Relaxed surfaces of Pd4Ta2O9 (P-3c1)

Miller indices refer to the conventional cell with roughly a = 5.3 Å, c = 15.0 Å. A slab's termination, or an adsorbate's site, needn't be the most stable one. Unless it was free, the lattice is the bulk crystal's, which may come from another functional.

A (10-11) slab (54 O, 24 Pd and 12 Ta atoms), relaxed in r2SCAN with the first 32 atoms held:
90
Lattice="5.3551 0 0 2.6776 15.4513 0 0 0 27.972" pbc="T T F"
O 4.625 1.11 11.674
O 3.407 8.773 11.874
O 0.807 3.458 12.15
O 6.317 13.928 12.109
Pd 5.355 9.56 12.417
Ta 2.678 14.715 12.418
Pd 2.678 4.565 12.466
O 7.124 10.988 12.772
O 1.46 0.731 12.88
O 4.446 5.925 12.988
Ta 5.355 2.198 13.342
Pd 2.678 7.353 13.343
Pd 5.355 12.348 13.294
O 3.484 13.455 13.61
O 3.639 2.986 13.651
O 6.085 8.14 13.886
O 4.625 0.352 14.086
O 1.716 5.506 14.321
O 4.548 10.488 14.362
Pd 2.678 1.138 14.629
Ta 5.355 6.294 14.63
Pd 2.678 11.594 14.678
O 0.909 2.566 14.984
O 3.896 7.761 15.092
O 6.264 12.955 15.2
Pd 2.678 3.927 15.506
Ta 5.355 9.228 15.554
Pd 2.678 14.383 15.555
O 4.548 5.033 15.822
O 7.071 10.015 15.863
O 4.625 15.17 16.098
O 6.085 7.381 16.298
Pd 2.304 10.329 7.743
O 3.742 11.692 7.666
O 2.901 1.164 7.825
O 3.838 4.088 7.784
O 3.26 14.682 7.752
O 5.78 9.685 7.886
Pd 5.338 5.29 8.334
Pd 2.438 12.95 8.448
Ta 2.833 2.888 8.738
O 1.03 3.523 8.74
O 1.266 6.841 8.734
Pd 5.404 11.535 8.667
O 5.852 13.729 8.748
Ta 4.677 15.167 8.765
Pd 5.004 8.157 8.857
O 3.266 9.135 9.223
O 4.048 6.674 9.92
O 7.119 11.591 9.895
O 1.844 1.4 10.013
Pd 5.389 2.28 10.143
Ta 2.321 7.536 10.169
O 3.703 3.406 10.375
O 6.567 9.019 10.755
O 3.77 14.553 10.752
Pd 5.179 5.2 11.057
Pd 2.831 0.103 11.238
Ta 2.671 10.517 11.182
O 1.724 6.3 11.516
O 4.332 11.323 11.456
O 3.632 2.191 16.456
O 3.701 12.62 16.515
Pd 2.524 8.389 16.734
Ta 5.362 13.426 16.79
Pd 5.531 3.292 16.915
O 4.263 9.39 17.22
O 6.82 14.924 17.217
O 1.652 5.086 17.597
Ta 3.033 0.955 17.802
Pd 5.321 6.211 17.829
O 3.51 7.091 17.959
O 1.307 1.817 18.051
O 6.269 12.352 18.077
O 4.767 14.808 18.749
Pd 0.351 0.334 19.115
O 4.089 1.65 19.238
O 4.324 4.967 19.232
Ta 2.522 5.603 19.234
Ta 3.355 8.776 19.207
O 2.181 10.214 19.224
Pd 2.629 12.408 19.305
Pd 5.595 10.993 19.524
Pd 5.371 3.201 19.638
O 2.454 7.327 20.147
O 7.609 14.259 20.086
O 1.517 4.403 20.188
O 4.773 9.26 20.22
Pd 5.73 13.615 20.229
O 4.291 12.251 20.306

A (11-23) slab (90 O, 40 Pd and 20 Ta atoms), relaxed in r2SCAN with the first 44 atoms held:
150
Lattice="9.2753 0 0 4.6377 16.7857 0 0 0 26.5098" pbc="T T F"
O 4.579 4.867 11.125
O 10.732 16.213 11.15
O 4.697 16.188 11.196
O 9.275 10.405 11.386
Pd 7.729 2.756 11.929
Ta 9.275 8.356 11.931
Pd 10.821 14.09 12.007
Ta 4.638 3.304 12.228
Pd 6.184 8.904 12.23
Pd 7.729 14.357 12.152
O 4.638 1.256 12.773
O 9.334 6.794 13.034
O 7.819 12.233 13.009
O 4.579 12.258 12.962
O 6.094 6.768 13.08
Pd 3.092 10.508 13.104
O 10.791 12.184 13.099
Ta 4.638 16.108 13.107
O 1.264 1.022 13.202
O 8.011 1.022 13.202
Pd 1.546 5.056 13.182
O 3.122 6.719 13.17
O 6.153 3.66 13.34
Pd 7.729 5.323 13.328
O 8.011 9.357 13.308
O 10.539 9.357 13.308
O 3.181 3.611 13.43
Ta 9.275 11.057 13.403
O 12.398 14.981 13.411
Pd 10.821 16.656 13.406
O 9.216 3.585 13.476
O 6.094 14.932 13.501
O 9.334 14.906 13.547
O 4.638 9.123 13.737
Pd 3.092 1.475 14.28
Ta 4.638 7.075 14.282
Pd 6.184 12.808 14.358
Pd 12.367 13.075 14.503
Ta 9.275 2.023 14.579
Pd 10.821 7.623 14.581
O 4.638 16.76 15.124
O 9.216 10.977 15.314
O 4.697 5.512 15.385
O 3.181 10.952 15.36
O 8.629 12.397 7.547
O 10.003 6.668 7.701
O 1.414 1.239 7.81
O 5.355 3.893 7.949
O 7.433 6.2 7.905
Pd 2.355 7.901 7.989
O 8.247 3.544 8.107
Pd 8.506 7.977 8.1
O 4.196 6.61 8.242
O 10.106 9.219 8.158
Pd 6.844 12.003 8.238
O 11.165 14.428 8.245
Pd 6.517 2.286 8.305
O 3.678 9.342 8.289
Pd 7.478 16.741 8.313
O 6.75 9.171 8.408
Pd 12.662 13.051 8.394
Ta 5.713 5.582 8.473
O 4.552 14.636 8.46
O 7.871 0.782 8.634
O 11.05 11.907 8.742
Ta 9.631 13.392 8.745
O 8.412 14.948 8.691
O 4.982 0.966 8.761
Ta 9.335 2.02 8.76
Ta 9.275 5.253 8.807
O 1.249 3.769 8.88
Pd 6.438 14.524 8.877
O 4.93 11.697 8.969
Ta 5.224 9.674 9.297
Pd 11.022 10.148 9.691
Pd 12.459 15.628 9.718
O 1.789 5.81 10.086
Pd 2.743 4.131 10.152
O 8.503 5.603 10.405
Pd 3.164 7.138 10.415
Ta 4.739 0.673 10.598
O 9.428 2.082 10.64
O 9.244 13.18 10.628
O 4.797 8.365 10.651
O 10.779 8.394 10.734
O 6.32 13.267 10.745
O 3.268 2.191 10.762
Pd 6.537 5.354 10.787
Pd 7.729 11.766 10.777
Pd 1.679 0.781 10.918
O 5.859 2.275 10.941
O 3.29 10.832 10.909
O 12.629 13.732 10.897
O 7.636 8.249 11.027
O 6.044 10.661 10.999
Ta 4.533 12.306 11.081
O 7.864 16.31 11.164
O 6.05 10.854 15.345
Ta 9.38 14.86 15.429
O 1.639 2.13 15.483
O 7.869 16.505 15.511
O 3.416 8.105 15.568
Pd 7.597 9.597 15.591
O 10.561 13.435 15.613
O 10.621 16.335 15.601
Pd 2.735 5.03 15.718
O 6.007 8.186 15.747
Pd 6.185 15.399 15.732
O 7.771 1.987 15.774
O 7.593 13.898 15.764
O 4.481 2.015 15.862
O 9.123 8.296 15.87
Ta 4.537 9.707 15.911
O 4.67 13.984 15.881
Pd 6.109 3.242 16.108
O 10.046 4.779 16.104
O 7.486 4.569 16.44
Pd 6.532 6.249 16.362
Pd 7.53 0.23 16.817
Pd 10.73 11.536 16.793
Ta 4.057 0.705 17.215
O 8.983 15.466 17.542
O 8.025 6.613 17.634
Pd 7.475 12.642 17.634
Ta 9.271 5.126 17.701
O 4.295 9.412 17.748
Ta 9.217 8.359 17.75
O 5.501 12.215 17.818
Ta 4.282 13.771 17.764
O 12.139 15.257 17.764
O 10.682 9.596 17.876
Ta 3.562 4.798 18.029
O 2.53 1.206 18.104
O 9.36 12.532 18.052
Pd 10.526 14.115 18.118
O 5.603 1.033 18.224
Pd 2.759 8.091 18.204
Pd 6.436 10.424 18.197
O 5.078 3.767 18.254
O 12.024 12.737 18.265
Pd 7.069 15.162 18.271
O 8.454 1.153 18.351
Pd 0.776 2.399 18.409
O 10.303 6.834 18.401
Pd 6.93 2.47 18.526
O 1.843 4.178 18.6
O 3.922 6.485 18.56
O 7.864 9.143 18.7
O 8.554 3.705 18.812
O 5.284 14.767 18.961

A (10-12) slab (54 O, 24 Pd and 12 Ta atoms), relaxed in r2SCAN with the first 34 atoms held:
90
Lattice="5.3551 0 0 0 17.4146 0 0 0 27.7529" pbc="T T F"
Pd 0 0.598 11.746
Pd 2.678 9.305 11.746
Pd 0 6.936 12.082
Pd 2.678 15.643 12.082
O 3.586 1.889 12.453
O 4.446 10.596 12.453
O 4.393 4.901 12.558
O 3.639 13.608 12.558
O 3.407 7.559 12.807
O 4.625 16.266 12.807
Ta 2.678 5.584 13.057
Ta 0 14.291 13.057
Pd 0 3.072 13.303
Pd 2.678 11.78 13.303
O 0.807 1.002 13.863
O 1.871 4.062 13.89
O 1.218 6.886 13.876
O 1.871 9.709 13.863
O 0.807 12.77 13.89
O 1.46 15.593 13.876
Pd 2.678 1.992 14.45
Pd 0 10.699 14.45
Ta 2.678 8.187 14.696
Ta 0 16.895 14.696
O 3.407 6.212 14.946
O 4.625 14.92 14.946
O 3.639 0.163 15.195
O 4.393 8.87 15.195
O 4.446 3.175 15.3
O 3.586 11.882 15.3
Pd 0 6.835 15.671
Pd 2.678 15.543 15.671
Pd 2.678 4.466 16.007
Pd 0 13.173 16.007
O 4.131 7.834 7.815
O 3.901 16.541 7.815
O 1.425 6.894 8.443
O 1.252 15.601 8.443
Pd 0.121 0.021 8.547
Pd 2.557 8.729 8.547
O 1.812 1.057 9.037
O 0.866 9.764 9.037
Ta 0.026 7.951 9.161
Ta 2.652 16.658 9.161
Pd 2.368 5.264 9.278
Pd 0.309 13.972 9.278
O 4.125 0.783 9.932
O 3.908 9.491 9.932
O 3.369 3.585 9.965
O 4.664 12.292 9.965
O 4.563 6.578 10.306
O 3.469 15.285 10.306
Pd 0.041 4.472 10.496
Pd 2.637 13.179 10.496
Ta 2.703 2.002 10.703
Ta 5.329 10.709 10.703
O 0.947 2.591 11.23
O 0.729 8.548 11.168
O 1.731 11.298 11.23
O 1.948 17.256 11.168
O 1.74 5.615 11.404
O 0.937 14.323 11.404
O 1.74 8.155 16.349
O 0.938 16.863 16.349
O 1.731 2.473 16.523
O 0.947 11.18 16.523
O 0.729 5.223 16.586
O 1.949 13.93 16.586
Ta 5.329 3.063 17.05
Ta 2.704 11.77 17.05
Pd 2.637 0.592 17.256
Pd 0.04 9.3 17.256
O 4.563 7.194 17.447
O 3.469 15.901 17.447
O 4.663 1.479 17.787
O 3.907 4.281 17.821
O 3.369 10.187 17.787
O 4.126 12.988 17.821
Pd 2.368 8.507 18.475
Pd 0.31 17.215 18.475
Ta 0.025 5.821 18.592
Ta 2.652 14.528 18.592
O 0.865 4.007 18.716
O 1.812 12.715 18.716
Pd 2.556 5.042 19.207
Pd 0.121 13.75 19.207
O 1.425 6.877 19.309
O 1.252 15.585 19.309
O 4.131 5.938 19.938
O 3.902 14.645 19.938

A (01-11) slab (54 O, 24 Pd and 12 Ta atoms), relaxed in r2SCAN with the first 48 atoms held:
90
Lattice="5.3551 0 0 -2.6776 15.4513 0 0 0 30.2803" pbc="T T F"
O 4.137 4.907 11.822
O 1.871 10.119 11.771
O -0.807 15.146 11.874
Pd 0 9.031 12.145
Ta 2.678 3.44 12.284
O 0.962 2.617 12.481
O 3.586 7.616 12.496
Pd 2.678 11.993 12.834
O 0.73 12.949 12.828
O 1.948 5.286 13.028
Pd 0 6.242 13.023
O 4.393 0.167 13.375
O -0.909 10.619 13.36
Ta 0 14.795 13.573
Pd 2.678 9.205 13.711
O 3.484 3.089 13.983
O -1.46 13.328 14.034
O 0.807 8.116 14.086
Pd 0 2.001 14.357
Ta 0 11.862 14.496
O 1.769 0.587 14.708
O 1.716 11.038 14.693
Pd 2.678 4.964 15.046
O -0.73 5.919 15.04
O 0.73 13.708 15.24
Pd 2.678 14.664 15.235
O 0.909 3.589 15.572
O 3.639 8.589 15.587
Ta 0 7.766 15.785
Pd 2.678 2.175 15.923
O 1.46 6.299 16.246
O -0.807 11.511 16.195
O 4.548 1.087 16.298
Pd 2.678 10.423 16.569
Ta 0 4.832 16.708
O 3.639 4.009 16.905
O 0.909 9.008 16.92
Pd 0 13.385 17.258
O -1.948 14.341 17.252
Pd 2.678 7.634 17.447
O -0.73 6.678 17.452
O 1.716 1.559 17.799
O 1.769 12.011 17.784
Ta 0 0.736 17.996
Pd 0 10.597 18.135
O 0.807 4.481 18.406
O 3.484 9.508 18.51
O 1.218 14.72 18.458
O 2.608 14.538 7.214
O -1.963 12.104 8.572
Ta 2.914 14.036 8.821
Pd -0.277 11.132 8.925
O -1.657 9.691 9.002
O -0.597 14.611 9.205
O 1.051 9.688 9.286
O 1.2 12.508 9.51
Pd -0.349 8.298 9.696
O 3.603 6.94 9.835
O 4.783 0.035 9.852
Pd 2.836 0.93 9.866
Ta 2.422 10.896 9.945
Pd -0.07 3.729 10.499
O 1.805 4.609 10.643
Pd 0.105 13.645 10.846
O 3.623 2.512 10.869
O 0.916 7.286 11.028
Pd 0.465 1.206 11.111
O -1.987 12.237 11.083
Ta 2.602 6.375 11.253
Ta 2.753 13.252 19.027
Pd 2.213 2.971 19.169
O 1.986 7.391 19.198
O -0.916 12.342 19.253
O 4.409 1.665 19.41
Pd -0.104 5.982 19.435
O -1.805 15.018 19.637
Pd 2.748 0.447 19.781
Ta 2.934 8.731 20.335
Pd -0.158 3.246 20.414
O 3.25 4.141 20.428
O 1.752 12.688 20.446
Pd 0.349 11.329 20.584
O -1.2 7.12 20.77
O -1.051 9.939 20.994
O 0.597 5.016 21.077
O 1.657 9.937 21.278
Pd 0.277 8.495 21.356
Ta 2.441 5.591 21.459
O 1.964 7.524 21.709
O 2.749 5.09 23.066
